Relaxed crystal structures

La4Si2O7Se3 (I41/amd), relaxed in HSE06:
{"group": "I4_1/amd", "origin": 2, "cell": {"a": 12.28, "c": 14.724}, "sites": [["La", "16g", 0.1722, 0.4222, 0.875], ["La", "16h", 0, 0.0096, 0.3338], ["Si", "16h", 0, 0.1266, 0.0942], ["O", "8e", 0, 0.25, 0.1376], ["O", "16h", 0, 0.027, 0.1695], ["O", "32i", 0.1158, 0.1098, 0.0422], ["Se", "4a", 0, 0.75, 0.125], ["Se", "4b", 0, 0.25, 0.375], ["Se", "16f", 0.3531, 0, 0]]}

ThSiO4 (I41/amd), relaxed in HSE06:
{"group": "I4_1/amd", "origin": 2, "cell": {"a": 7.147, "c": 6.3}, "sites": [["Th", "4a", 0, 0.75, 0.125], ["Si", "4b", 0, 0.25, 0.375], ["O", "16h", 0, 0.0742, 0.2087]]}

Sm4Si2O7S3 (I41/amd), relaxed in HSE06:
{"group": "I4_1/amd", "origin": 2, "cell": {"a": 11.834, "c": 13.94}, "sites": [["Sm", "16g", 0.1717, 0.4217, 0.875], ["Sm", "16h", 0, 0.0131, 0.3417], ["Si", "16h", 0, 0.1254, 0.0969], ["O", "8e", 0, 0.25, 0.1465], ["O", "16h", 0, 0.0208, 0.1739], ["O", "32i", 0.1203, 0.1091, 0.0428], ["S", "4a", 0, 0.75, 0.125], ["S", "4b", 0, 0.25, 0.375], ["S", "16f", 0.3521, 0, 0]]}

Tm4Si2O7S3 (I41/amd), relaxed in HSE06:
{"group": "I4_1/amd", "origin": 2, "cell": {"a": 11.533, "c": 13.392}, "sites": [["Tm", "16g", 0.1724, 0.4224, 0.875], ["Tm", "16h", 0, 0.014, 0.3398], ["Si", "16h", 0, 0.1246, 0.0951], ["O", "8e", 0, 0.25, 0.1491], ["O", "16h", 0, 0.0156, 0.1732], ["O", "32i", 0.1244, 0.1087, 0.0407], ["S", "4a", 0, 0.75, 0.125], ["S", "4b", 0, 0.25, 0.375], ["S", "16f", 0.3545, 0, 0]]}
